Relaxed crystal structures

PF5 (P63/mmc), relaxed in rev-vdW-DF2:
{"group": "P6_3/mmc", "cell": {"a": 5.563, "c": 6.131}, "sites": [["P", "2c", "1/3", "2/3", 0.25], ["F", "4f", "1/3", "2/3", 0.5122], ["F", "6h", 0.1721, 0.3442, 0.25]]}
